Relaxed point defects in SrSc2S4 (Pnma)

Each is one defect in a periodic cell, named by the atoms that it adds and removes. Nearby atoms may have rearranged, and its site needn't be the most stable one. Unless it was free, the lattice is the bulk crystal's, which may come from another functional.

One S vacancy (S47Sc24Sr12, charge +2), loosely relaxed in r2SCAN+rVV10:
83
Lattice="0 -11.3393 0 -11.638 0 0 0 0 -13.6622" pbc="T T T"
S -4.376 -10.395 -13.322
S -4.371 -6.611 -13.323
S -4.37 -2.839 -13.323
S -1.006 -10.394 -12.641
S -1.003 -6.625 -12.574
S -1.002 -2.822 -12.572
Sc -6.746 -10.394 -12.352
Sc -6.737 -6.605 -12.335
Sc -6.737 -2.845 -12.336
Sc -10.924 -8.516 -12.186
Sc -10.921 -4.722 -12.152
Sc -10.923 -0.929 -12.186
S -9.245 -10.394 -11.491
S -9.251 -6.611 -11.495
S -9.25 -2.839 -11.495
Sr -3.051 -8.497 -11.432
Sr -3.039 -4.726 -11.384
Sr -3.052 -0.956 -11.431
S -6.127 -8.503 -10.731
S -6.111 -4.724 -10.72
S -6.127 -0.945 -10.731
S -0.221 -8.58 -9.71
S -0.279 -4.724 -9.748
S -0.223 -0.868 -9.71
Sr -8.785 -8.448 -9.217
Sr -8.786 -1.002 -9.217
S -3.545 -10.395 -9.077
Sr -8.84 -4.726 -9.114
S -3.431 -6.646 -9
S -3.43 -2.803 -8.999
Sc -1.22 -10.393 -8.273
Sc -5.181 -8.468 -8.331
Sc -5.092 -4.724 -8.336
Sc -5.182 -0.983 -8.333
Sc -0.922 -6.626 -8.183
Sc -0.921 -2.822 -8.18
S -6.835 -6.595 -7.864
S -6.836 -2.854 -7.864
S -6.995 -10.395 -7.834
S -10.177 -6.668 -7.174
S -10.176 -2.782 -7.173
S -1.32 -8.577 -6.466
S -1.409 -4.725 -6.482
S -1.32 -0.87 -6.466
S -4.813 -8.516 -5.834
S -4.809 -4.726 -5.817
S -4.813 -0.935 -5.834
Sc -10.658 -4.725 -5.537
Sc -6.524 -10.394 -5.333
Sc -10.712 -8.317 -5.284
Sc -6.523 -6.604 -5.336
Sc -6.524 -2.845 -5.336
Sc -10.714 -1.134 -5.282
S -8.223 -8.512 -4.666
S -8.224 -0.938 -4.667
Sr -2.802 -10.395 -4.551
Sr -2.806 -6.613 -4.574
S -8.192 -4.726 -4.638
Sr -2.807 -2.836 -4.574
S -11.265 -10.394 -3.946
S -11.355 -6.512 -3.836
S -11.356 -2.94 -3.834
S -5.518 -10.396 -2.963
S -5.517 -6.622 -2.965
S -5.518 -2.83 -2.965
Sr -8.599 -10.394 -2.257
S -2.369 -8.504 -2.214
Sr -8.604 -6.603 -2.237
S -2.388 -4.726 -2.196
Sr -8.603 -2.845 -2.236
S -2.368 -0.947 -2.214
Sc -0.708 -10.397 -1.504
Sc -4.88 -8.505 -1.366
Sc -0.757 -6.612 -1.424
Sc -4.882 -4.726 -1.366
Sc -0.758 -2.844 -1.424
Sc -4.88 -0.947 -1.366
S -10.647 -8.499 -1.04
S -10.662 -4.726 -0.999
S -10.648 -0.954 -1.041
S -7.249 -8.5 -0.373
S -7.251 -4.726 -0.369
S -7.248 -0.949 -0.372

One Sr vacancy (S48Sc24Sr11, charge -2), relaxed in r2SCAN+rVV10:
83
Lattice="0 -11.3393 0 -11.638 0 0 0 0 -13.6622" pbc="T T T"
S -4.402 -10.396 -13.278
S -4.396 -6.609 -13.291
S -4.395 -2.842 -13.291
S -1.007 -10.395 -12.676
S -1.004 -6.605 -12.624
S -1.005 -2.843 -12.625
Sc -6.769 -10.395 -12.312
Sc -6.76 -6.615 -12.319
Sc -6.76 -2.837 -12.321
Sc -10.945 -8.513 -12.178
Sc -10.934 -4.721 -12.153
Sc -10.944 -0.931 -12.178
S -9.267 -10.394 -11.465
S -9.262 -6.619 -11.468
S -9.261 -2.831 -11.469
Sr -3.02 -8.507 -11.411
Sr -3.031 -4.727 -11.394
Sr -3.022 -0.946 -11.409
S -6.138 -8.503 -10.715
S -6.136 -4.724 -10.717
S -6.14 -0.948 -10.716
S -0.309 -8.516 -9.791
S -0.31 -4.725 -9.769
S -0.31 -0.936 -9.79
S -3.452 -10.395 -9.061
Sr -8.852 -8.507 -9.096
Sr -8.854 -4.725 -9.103
Sr -8.853 -0.945 -9.098
S -3.446 -6.614 -9.042
S -3.443 -2.839 -9.04
Sc -5.111 -8.513 -8.307
Sc -5.108 -4.726 -8.315
Sc -5.109 -0.942 -8.309
Sc -0.939 -6.639 -8.154
Sc -0.936 -2.813 -8.151
Sc -0.973 -10.395 -8.134
S -6.829 -10.396 -7.852
S -6.831 -6.605 -7.881
S -6.831 -2.843 -7.88
S -10.203 -10.396 -7.216
S -10.192 -6.607 -7.198
S -10.19 -2.844 -7.199
S -1.419 -8.507 -6.494
S -1.42 -0.943 -6.495
S -1.44 -4.727 -6.447
S -4.813 -8.499 -5.829
S -4.795 -4.723 -5.802
S -4.814 -0.956 -5.83
Sc -10.715 -8.524 -5.492
Sc -10.701 -4.725 -5.482
Sc -10.717 -0.928 -5.492
Sc -6.5 -6.637 -5.364
Sc -6.507 -2.811 -5.36
Sc -6.424 -10.394 -5.311
S -8.184 -8.5 -4.67
S -8.187 -0.947 -4.67
S -8.185 -4.729 -4.648
Sr -2.782 -6.772 -4.544
Sr -2.777 -2.681 -4.544
S -11.244 -10.396 -3.883
S -11.329 -6.624 -3.885
S -11.325 -2.827 -3.883
S -5.574 -10.397 -2.902
S -5.511 -6.623 -2.945
S -5.508 -2.831 -2.946
Sr -8.607 -10.392 -2.297
Sr -8.613 -6.622 -2.29
Sr -8.609 -2.829 -2.292
S -2.368 -4.729 -2.213
S -2.374 -8.478 -2.088
S -2.377 -0.975 -2.088
Sc -0.754 -10.399 -1.603
Sc -0.711 -6.632 -1.486
Sc -0.715 -2.826 -1.488
Sc -4.869 -8.526 -1.364
Sc -4.859 -4.726 -1.362
Sc -4.871 -0.928 -1.363
S -10.625 -8.507 -1.029
S -10.623 -4.726 -1.014
S -10.625 -0.949 -1.03
S -7.258 -8.499 -0.356
S -7.249 -4.727 -0.379
S -7.259 -0.951 -0.356

One Sc vacancy (S48Sc23Sr12, charge -3), loosely relaxed in r2SCAN+rVV10:
83
Lattice="0 -11.3393 0 -11.638 0 0 0 0 -13.6622" pbc="T T T"
S -4.375 -6.621 -13.289
S -4.375 -2.828 -13.29
S -4.369 -10.394 -13.245
S -1.009 -10.393 -12.659
S -1.01 -6.616 -12.637
S -1.01 -2.829 -12.637
Sc -6.754 -10.394 -12.312
Sc -6.744 -6.63 -12.321
Sc -6.744 -2.819 -12.322
Sc -10.936 -8.507 -12.179
Sc -10.938 -4.72 -12.157
Sc -10.936 -0.933 -12.177
S -9.267 -10.393 -11.468
S -9.268 -6.619 -11.468
S -9.267 -2.828 -11.468
Sr -3.042 -8.505 -11.361
Sr -3.044 -4.727 -11.38
Sr -3.044 -0.946 -11.36
S -6.118 -8.489 -10.734
S -6.138 -4.724 -10.718
S -6.118 -0.96 -10.735
S -0.302 -8.513 -9.784
S -0.315 -4.723 -9.783
S -0.302 -0.936 -9.783
Sr -8.802 -8.528 -9.072
Sr -8.838 -4.724 -9.099
Sr -8.801 -0.921 -9.073
S -3.427 -10.393 -9.005
S -3.451 -6.616 -9.038
S -3.45 -2.833 -9.038
Sc -5.11 -4.725 -8.294
Sc -5.166 -8.569 -8.234
Sc -0.962 -6.631 -8.177
Sc -0.961 -2.817 -8.175
Sc -5.163 -0.883 -8.236
Sc -0.924 -10.394 -8.142
S -6.824 -10.392 -7.905
S -6.841 -6.602 -7.868
S -6.84 -2.845 -7.866
S -10.189 -10.395 -7.189
S -10.218 -6.602 -7.22
S -10.217 -2.845 -7.22
S -1.406 -8.503 -6.462
S -1.433 -4.724 -6.483
S -1.406 -0.943 -6.461
S -4.762 -8.401 -5.816
S -4.842 -4.722 -5.79
S -4.762 -1.053 -5.814
Sc -10.627 -8.489 -5.457
Sc -10.669 -4.723 -5.481
Sc -10.627 -0.958 -5.455
Sc -6.524 -6.7 -5.332
Sc -6.53 -2.748 -5.328
Sr -2.978 -10.393 -4.627
S -8.266 -8.389 -4.609
Sr -2.817 -6.607 -4.586
S -8.202 -4.729 -4.637
Sr -2.813 -2.843 -4.584
S -8.268 -1.054 -4.608
S -11.333 -10.393 -3.901
S -11.387 -6.585 -3.89
S -11.387 -2.861 -3.889
S -5.463 -10.394 -2.916
S -5.507 -6.613 -2.916
S -5.503 -2.838 -2.917
Sr -8.464 -10.393 -2.494
Sr -8.62 -6.611 -2.291
Sr -8.618 -2.835 -2.294
S -2.364 -8.507 -2.201
S -2.381 -4.728 -2.167
S -2.366 -0.942 -2.201
Sc -0.681 -10.398 -1.544
Sc -0.704 -6.633 -1.508
Sc -0.709 -2.824 -1.508
Sc -4.88 -8.56 -1.369
Sc -4.882 -0.888 -1.37
Sc -4.884 -4.725 -1.342
S -10.614 -8.514 -1.036
S -10.637 -4.724 -1.016
S -10.616 -0.941 -1.035
S -7.258 -8.514 -0.371
S -7.259 -4.725 -0.357
S -7.259 -0.934 -0.371

One Sc vacancy (S48Sc23Sr12, charge -2, atomic moments summing to 0.6 μB), loosely relaxed in r2SCAN+rVV10:
83
Lattice="0 -11.3393 0 -11.638 0 0 0 0 -13.6622" pbc="T T T"
S -4.384 -6.63 -13.276
S -4.385 -2.82 -13.28
S -4.372 -10.396 -13.249
S -1.006 -10.392 -12.658
S -1.006 -6.619 -12.635
S -1.007 -2.827 -12.635
Sc -6.764 -10.394 -12.338
Sc -6.753 -6.626 -12.313
Sc -6.753 -2.823 -12.311
Sc -10.93 -8.511 -12.181
Sc -10.937 -4.72 -12.16
Sc -10.932 -0.931 -12.182
S -9.259 -10.395 -11.453
S -9.264 -6.616 -11.467
S -9.264 -2.829 -11.468
Sr -3.033 -8.508 -11.37
Sr -3.037 -4.725 -11.402
Sr -3.032 -0.944 -11.37
S -6.131 -8.524 -10.703
S -6.137 -4.724 -10.714
S -6.13 -0.925 -10.704
S -0.311 -8.512 -9.783
S -0.317 -4.725 -9.784
S -0.31 -0.937 -9.784
Sr -8.857 -8.493 -9.082
Sr -8.848 -4.721 -9.1
Sr -8.855 -0.955 -9.081
S -3.421 -10.394 -9.004
S -3.429 -6.588 -9.049
S -3.429 -2.856 -9.049
Sc -5.111 -4.724 -8.297
Sc -5.078 -8.487 -8.247
Sc -0.945 -6.626 -8.17
Sc -0.945 -2.824 -8.173
Sc -5.078 -0.962 -8.247
Sc -0.918 -10.393 -8.144
S -6.768 -10.391 -7.999
S -6.837 -6.608 -7.873
S -6.838 -2.836 -7.87
S -10.166 -10.397 -7.186
S -10.213 -6.596 -7.209
S -10.214 -2.85 -7.207
S -1.418 -8.506 -6.464
S -1.441 -4.723 -6.48
S -1.418 -0.943 -6.464
S -4.798 -8.426 -5.819
S -4.845 -4.728 -5.791
S -4.789 -1.017 -5.821
Sc -10.635 -8.484 -5.452
Sc -10.684 -4.724 -5.474
Sc -10.636 -0.963 -5.451
Sc -6.553 -6.683 -5.324
Sc -6.548 -2.762 -5.325
Sr -2.952 -10.394 -4.608
S -8.271 -8.398 -4.616
Sr -2.813 -6.608 -4.573
S -8.209 -4.721 -4.64
Sr -2.815 -2.836 -4.577
S -8.269 -1.055 -4.616
S -11.33 -10.393 -3.904
S -11.388 -6.588 -3.887
S -11.389 -2.86 -3.887
S -5.463 -10.395 -2.921
S -5.507 -6.613 -2.92
S -5.507 -2.844 -2.919
Sr -8.468 -10.396 -2.489
Sr -8.621 -6.611 -2.292
Sr -8.621 -2.837 -2.289
S -2.372 -8.511 -2.197
S -2.389 -4.724 -2.161
S -2.373 -0.944 -2.195
Sc -0.68 -10.399 -1.543
Sc -0.71 -6.633 -1.506
Sc -0.709 -2.823 -1.503
Sc -4.88 -8.558 -1.369
Sc -4.881 -0.892 -1.37
Sc -4.883 -4.727 -1.336
S -10.614 -8.513 -1.038
S -10.638 -4.727 -1.018
S -10.615 -0.941 -1.037
S -7.261 -8.509 -0.363
S -7.261 -0.943 -0.363
S -7.26 -4.726 -0.343

One interstitial S atom (S49Sc24Sr12, charge -2), relaxed in r2SCAN+rVV10:
85
Lattice="0 -11.3393 0 -11.638 0 0 0 0 -13.6622" pbc="T T T"
S -4.323 -2.837 -13.455
S -4.407 -10.379 -13.339
S -4.406 -6.632 -13.339
S -1.007 -10.384 -12.686
S -1.008 -6.623 -12.683
S -0.991 -2.835 -12.682
Sc -6.826 -10.36 -12.396
Sc -6.824 -6.649 -12.397
Sc -10.957 -8.502 -12.202
Sc -10.919 -4.706 -12.177
Sc -10.919 -0.959 -12.177
Sc -6.516 -2.834 -12.07
S -9.329 -10.372 -11.511
S -9.328 -6.635 -11.514
Sr -2.981 -4.783 -11.537
S -9.244 -2.835 -11.484
Sr -2.978 -0.89 -11.543
Sr -3.051 -8.506 -11.41
S -6.137 -8.506 -10.771
S -6.4 -4.995 -10.69
S -6.406 -0.677 -10.687
S -4.535 -2.832 -10.257
S -0.316 -8.506 -9.801
S -0.36 -4.689 -9.787
S -0.357 -0.983 -9.786
S -3.437 -10.423 -9.079
Sr -8.811 -8.504 -9.139
S -3.436 -6.589 -9.078
Sr -8.893 -4.736 -9.103
Sr -8.893 -0.935 -9.101
Sc -5.129 -8.505 -8.371
Sc -5.081 -4.591 -8.43
Sc -5.08 -1.079 -8.431
Sc -0.955 -10.398 -8.201
Sc -0.955 -6.614 -8.2
Sc -0.928 -2.836 -8.069
S -6.82 -10.384 -7.877
S -6.82 -6.625 -7.878
S -6.921 -2.836 -7.847
S -3.331 -2.836 -7.742
S -10.189 -10.374 -7.226
S -10.189 -6.637 -7.226
S -10.183 -2.836 -7.151
S -1.437 -8.506 -6.484
S -1.329 -4.839 -6.395
S -1.329 -0.833 -6.396
S -4.808 -8.506 -5.842
S -4.875 -4.788 -5.797
S -4.876 -0.885 -5.798
Sc -10.688 -8.505 -5.516
Sc -10.646 -4.749 -5.467
Sc -10.645 -0.922 -5.467
Sc -6.539 -10.381 -5.383
Sc -6.539 -6.629 -5.384
Sc -6.519 -2.835 -5.363
Sr -2.821 -2.836 -4.714
Sr -2.821 -10.391 -4.585
S -8.213 -8.505 -4.63
Sr -2.822 -6.621 -4.586
S -8.181 -4.73 -4.62
S -8.182 -0.943 -4.619
S -11.298 -10.37 -3.886
S -11.299 -6.642 -3.886
S -11.306 -2.835 -3.898
S -5.518 -10.378 -2.972
S -5.52 -6.636 -2.971
S -5.523 -2.837 -2.989
Sr -8.603 -10.416 -2.284
Sr -8.605 -6.593 -2.284
S -2.377 -8.506 -2.222
S -2.375 -4.731 -2.244
Sr -8.579 -2.835 -2.235
S -2.376 -0.944 -2.243
Sc -0.716 -2.84 -1.555
Sc -0.703 -10.406 -1.538
Sc -0.702 -6.614 -1.536
Sc -4.885 -8.506 -1.385
Sc -4.913 -4.729 -1.393
Sc -4.914 -0.946 -1.392
S -10.635 -8.507 -1.056
S -10.633 -4.724 -1.042
S -10.633 -0.95 -1.042
S -7.289 -8.506 -0.456
S -7.235 -4.695 -0.358
S -7.234 -0.978 -0.358

One interstitial S atom (S49Sc24Sr12, charge -1, atomic moments summing to 0.6 μB), loosely relaxed in r2SCAN+rVV10:
85
Lattice="0 -11.3393 0 -11.638 0 0 0 0 -13.6622" pbc="T T T"
S -4.406 -2.836 -13.388
S -4.426 -10.373 -13.347
S -4.425 -6.637 -13.347
S -1.013 -10.378 -12.674
S -1.013 -6.63 -12.674
S -1.019 -2.834 -12.677
Sc -6.819 -10.371 -12.374
Sc -6.819 -6.638 -12.374
Sc -6.736 -2.835 -12.289
Sc -10.945 -8.502 -12.192
Sc -10.944 -4.717 -12.179
Sc -10.944 -0.947 -12.179
Sr -3.02 -4.798 -11.575
Sr -3.021 -0.875 -11.58
S -9.31 -10.383 -11.496
S -9.31 -6.625 -11.496
S -9.283 -2.835 -11.495
Sr -3.052 -8.506 -11.416
S -6.144 -8.504 -10.762
S -6.311 -4.838 -10.759
S -6.312 -0.831 -10.758
S -4.164 -2.834 -9.962
S -0.316 -8.506 -9.8
S -0.36 -4.688 -9.788
S -0.357 -0.983 -9.788
S -3.438 -10.419 -9.082
Sr -8.825 -8.505 -9.124
S -3.439 -6.592 -9.082
Sr -8.863 -4.734 -9.121
Sr -8.862 -0.937 -9.12
Sc -5.119 -8.506 -8.365
Sc -5.081 -4.646 -8.385
Sc -5.079 -1.025 -8.386
Sc -0.947 -10.401 -8.199
Sc -0.947 -6.61 -8.199
Sc -0.856 -2.835 -8.082
S -6.815 -10.397 -7.895
S -6.816 -6.613 -7.896
S -6.878 -2.836 -7.858
S -3.325 -2.838 -7.767
S -10.189 -10.384 -7.225
S -10.19 -6.628 -7.226
S -10.151 -2.837 -7.156
S -1.438 -8.507 -6.488
S -1.341 -4.812 -6.399
S -1.341 -0.86 -6.4
S -4.81 -8.507 -5.842
S -4.861 -4.78 -5.781
S -4.861 -0.893 -5.782
Sc -10.693 -8.506 -5.519
Sc -10.651 -4.753 -5.467
Sc -10.651 -0.92 -5.467
Sc -6.539 -10.382 -5.383
Sc -6.539 -6.629 -5.384
Sc -6.519 -2.836 -5.36
S -8.212 -8.506 -4.65
Sr -2.813 -10.388 -4.582
Sr -2.813 -6.625 -4.583
S -8.182 -4.732 -4.63
Sr -2.802 -2.836 -4.634
S -8.183 -0.94 -4.629
S -11.311 -10.371 -3.888
S -11.311 -6.642 -3.888
S -11.314 -2.836 -3.895
S -5.53 -10.381 -2.975
S -5.531 -6.632 -2.974
S -5.523 -2.837 -2.98
Sr -8.622 -10.397 -2.299
Sr -8.622 -6.611 -2.299
Sr -8.615 -2.835 -2.279
S -2.387 -8.506 -2.217
S -2.388 -4.729 -2.221
S -2.388 -0.946 -2.22
Sc -0.71 -10.398 -1.531
Sc -0.71 -6.622 -1.53
Sc -0.711 -2.84 -1.536
Sc -4.903 -8.505 -1.392
Sc -4.914 -4.731 -1.395
Sc -4.914 -0.942 -1.395
S -10.641 -8.507 -1.048
S -10.643 -4.729 -1.041
S -10.643 -0.945 -1.041
S -7.296 -8.505 -0.435
S -7.275 -4.718 -0.4
S -7.274 -0.953 -0.401

One interstitial Sr atom (S48Sc24Sr13, charge +2), loosely relaxed in r2SCAN+rVV10:
85
Lattice="0 -11.3393 0 -11.638 0 0 0 0 -13.6622" pbc="T T T"
Sr -9.244 -2.819 -13.634
S -4.394 -10.379 -13.323
S -4.395 -6.599 -13.321
S -4.264 -2.82 -13.314
S -1.071 -10.322 -12.633
S -1.07 -6.655 -12.63
S -0.875 -2.816 -12.62
Sc -6.75 -10.351 -12.324
Sc -6.753 -6.628 -12.325
Sc -10.925 -8.485 -12.145
Sc -6.456 -2.817 -12.142
Sc -11.09 -4.897 -11.981
Sc -11.087 -0.731 -11.985
S -9.266 -10.381 -11.454
S -9.268 -6.595 -11.452
Sr -3.085 -8.494 -11.379
Sr -3.022 -4.727 -11.376
Sr -3.023 -0.914 -11.376
S -9.226 -2.823 -11.053
S -6.138 -8.489 -10.723
S -6.062 -4.782 -10.702
S -6.064 -0.856 -10.699
S -0.312 -8.495 -9.768
S -0.363 -4.729 -9.706
S -0.361 -0.915 -9.712
Sr -8.851 -8.491 -9.072
S -3.431 -10.365 -9.015
S -3.431 -6.616 -9.019
Sr -8.824 -4.75 -8.956
S -3.435 -2.821 -9.035
Sr -8.824 -0.894 -8.957
Sc -5.1 -8.49 -8.316
Sc -5.064 -4.736 -8.313
Sc -5.064 -0.906 -8.313
Sc -0.962 -10.343 -8.14
Sc -0.963 -6.647 -8.14
Sc -0.979 -2.82 -8.121
S -6.8 -10.362 -7.864
S -6.801 -6.618 -7.864
S -6.775 -2.821 -7.916
S -10.228 -10.357 -7.174
S -10.229 -6.625 -7.173
S -10.241 -2.821 -7.172
S -1.461 -4.721 -6.451
S -1.463 -0.922 -6.45
S -1.45 -8.494 -6.43
S -4.796 -8.494 -5.802
S -4.792 -4.73 -5.809
S -4.791 -0.914 -5.809
Sc -10.703 -8.49 -5.459
Sc -10.74 -4.73 -5.497
Sc -6.432 -2.82 -5.46
Sc -10.743 -0.911 -5.498
Sc -6.515 -10.35 -5.354
Sc -6.514 -6.636 -5.356
S -8.182 -4.746 -4.809
S -8.186 -0.898 -4.811
Sr -2.804 -10.379 -4.564
S -8.198 -8.491 -4.638
Sr -2.803 -6.606 -4.566
Sr -2.794 -2.82 -4.577
S -11.34 -10.38 -3.871
S -11.34 -6.599 -3.87
S -11.316 -2.821 -3.867
S -5.5 -2.819 -2.991
S -5.537 -10.391 -2.949
S -5.537 -6.589 -2.95
Sr -8.505 -2.819 -2.806
Sr -8.619 -10.38 -2.289
Sr -8.618 -6.597 -2.288
S -2.423 -8.493 -2.213
S -2.381 -4.718 -2.213
S -2.382 -0.925 -2.212
Sc -0.752 -10.323 -1.52
Sc -0.752 -6.667 -1.516
Sc -0.792 -2.822 -1.517
Sc -4.911 -8.487 -1.358
Sc -4.846 -4.721 -1.386
Sc -4.845 -0.917 -1.387
S -10.647 -8.492 -1.015
S -10.717 -4.82 -1.024
S -10.714 -0.823 -1.027
S -7.285 -8.492 -0.37
S -7.196 -4.666 -0.359
S -7.193 -0.973 -0.361

One interstitial Sc atom (S48Sc25Sr12, charge +3), relaxed in r2SCAN+rVV10:
85
Lattice="0 -11.3393 0 -11.638 0 0 0 0 -13.6622" pbc="T T T"
S -4.343 -10.55 -13.311
S -4.337 -6.613 -13.288
S -4.342 -2.678 -13.31
S -1.059 -10.461 -12.706
S -1.06 -2.764 -12.705
S -1.011 -6.613 -12.642
Sc -6.787 -10.4 -12.267
Sc -6.71 -6.614 -12.304
Sc -6.786 -2.827 -12.267
Sc -10.857 -0.941 -12.176
Sc -10.918 -8.445 -12.132
Sc -10.919 -4.776 -12.131
S -9.274 -10.379 -11.477
S -9.246 -6.611 -11.487
S -9.274 -2.847 -11.476
Sr -3.041 -8.516 -11.352
Sr -3.04 -4.716 -11.351
Sr -3.102 -0.95 -10.814
S -6.095 -8.527 -10.719
S -6.095 -4.698 -10.718
S -6.135 -0.943 -10.667
S -0.329 -8.532 -9.811
S -0.328 -4.698 -9.81
S -0.301 -0.944 -9.783
Sr -8.841 -8.501 -9.101
Sr -8.838 -4.727 -9.099
Sr -8.849 -0.944 -9.088
S -3.442 -6.614 -9.021
S -3.457 -10.355 -8.832
S -3.456 -2.872 -8.826
Sc -5.128 -8.471 -8.289
Sc -5.128 -4.757 -8.29
Sc -0.945 -6.615 -8.199
Sc -5.203 -0.944 -8.185
Sc -0.904 -10.384 -8.141
Sc -0.902 -2.843 -8.14
S -6.85 -6.614 -7.856
S -6.849 -10.375 -7.845
S -6.849 -2.851 -7.846
S -10.176 -10.381 -7.206
S -10.201 -6.613 -7.235
S -10.175 -2.847 -7.205
S -1.411 -8.479 -6.478
S -1.41 -4.75 -6.479
S -1.399 -0.944 -6.457
S -4.831 -8.489 -5.784
S -4.832 -4.74 -5.784
S -4.852 -0.944 -5.725
Sc -10.675 -8.463 -5.514
Sc -10.674 -4.763 -5.512
Sc -10.642 -0.945 -5.535
Sc -6.571 -10.364 -5.342
Sc -6.536 -6.614 -5.342
Sc -6.571 -2.863 -5.344
Sr -2.805 -10.359 -4.664
Sr -2.806 -2.871 -4.666
S -8.204 -8.484 -4.624
Sr -2.781 -6.612 -4.586
S -8.203 -4.743 -4.624
S -8.189 -0.945 -4.606
S -11.305 -10.39 -3.948
S -11.309 -6.614 -3.877
S -11.307 -2.836 -3.946
S -5.531 -10.327 -2.955
S -5.531 -2.902 -2.957
S -5.484 -6.614 -2.927
Sr -8.599 -10.367 -2.283
Sr -8.549 -6.612 -2.252
Sr -8.601 -2.857 -2.282
S -2.389 -0.946 -2.337
S -2.349 -8.513 -2.206
S -2.348 -4.716 -2.205
Sc -0.536 -10.241 -1.662
Sc -0.538 -2.988 -1.66
Sc -0.703 -6.616 -1.515
Sc -5.198 -0.946 -1.5
Sc -4.842 -8.469 -1.355
Sc -4.842 -4.757 -1.357
S -10.672 -0.944 -1.063
S -10.577 -8.473 -0.993
S -10.579 -4.758 -0.993
S -7.189 -8.526 -0.334
S -7.188 -4.7 -0.335
S -7.366 -0.943 -0.33
Sc -2.493 -0.942 -0.001

One interstitial Sc atom (S48Sc25Sr12, charge +2, atomic moments summing to 0.7 μB), loosely relaxed in r2SCAN+rVV10:
85
Lattice="0 -11.3393 0 -11.638 0 0 0 0 -13.6622" pbc="T T T"
S -4.345 -10.517 -13.288
S -4.347 -6.614 -13.283
S -4.344 -2.711 -13.293
S -1.061 -10.432 -12.713
S -1.062 -2.793 -12.71
S -1.016 -6.613 -12.642
Sc -6.785 -10.408 -12.279
Sc -6.724 -6.613 -12.305
Sc -6.785 -2.819 -12.279
Sc -10.929 -8.47 -12.153
Sc -10.918 -0.94 -12.187
Sc -10.928 -4.751 -12.149
S -9.273 -10.39 -11.476
S -9.256 -6.614 -11.49
S -9.273 -2.836 -11.48
Sr -3.039 -8.515 -11.362
Sr -3.039 -4.719 -11.362
Sr -3.09 -0.95 -10.829
S -6.104 -8.525 -10.716
S -6.101 -4.7 -10.714
S -6.125 -0.943 -10.664
S -0.331 -8.528 -9.807
S -0.332 -4.701 -9.805
S -0.317 -0.945 -9.773
Sr -8.844 -8.507 -9.117
Sr -8.842 -4.721 -9.12
Sr -8.855 -0.946 -9.109
S -3.451 -6.614 -9.018
S -3.457 -10.359 -8.837
S -3.455 -2.869 -8.831
Sc -5.135 -8.476 -8.296
Sc -5.134 -4.752 -8.296
Sc -0.949 -6.615 -8.201
Sc -5.206 -0.945 -8.192
Sc -0.905 -10.381 -8.14
Sc -0.903 -2.847 -8.138
S -6.851 -6.612 -7.85
S -6.852 -10.379 -7.839
S -6.853 -2.848 -7.839
S -10.177 -10.385 -7.208
S -10.202 -6.613 -7.241
S -10.175 -2.846 -7.206
S -1.413 -8.481 -6.474
S -1.413 -4.749 -6.474
S -1.402 -0.943 -6.454
S -4.826 -8.487 -5.789
S -4.826 -4.742 -5.788
S -4.843 -0.945 -5.733
Sc -10.673 -8.465 -5.513
Sc -10.673 -4.76 -5.511
Sc -10.648 -0.945 -5.528
Sc -6.559 -10.366 -5.329
Sc -6.533 -6.614 -5.33
Sc -6.559 -2.861 -5.329
Sr -2.804 -2.866 -4.65
Sr -2.806 -10.362 -4.646
S -8.202 -8.489 -4.623
Sr -2.78 -6.613 -4.572
S -8.202 -4.74 -4.626
S -8.19 -0.943 -4.619
S -11.296 -10.384 -3.949
S -11.307 -6.614 -3.882
S -11.297 -2.843 -3.946
S -5.528 -10.333 -2.954
S -5.528 -2.897 -2.956
S -5.483 -6.615 -2.923
S -2.346 -0.946 -2.366
Sr -8.589 -10.385 -2.271
Sr -8.591 -2.843 -2.273
S -2.349 -8.51 -2.207
Sr -8.551 -6.609 -2.248
S -2.352 -4.718 -2.209
Sc -0.553 -10.26 -1.651
Sc -0.56 -2.969 -1.648
Sc -0.703 -6.613 -1.505
Sc -5.118 -0.947 -1.456
Sc -4.842 -8.483 -1.343
Sc -4.842 -4.745 -1.343
S -10.659 -0.945 -1.06
S -10.574 -8.474 -1.012
S -10.575 -4.752 -1.011
S -7.196 -8.524 -0.337
S -7.195 -4.704 -0.337
S -7.341 -0.944 -0.334
Sc -2.504 -0.942 -0.001
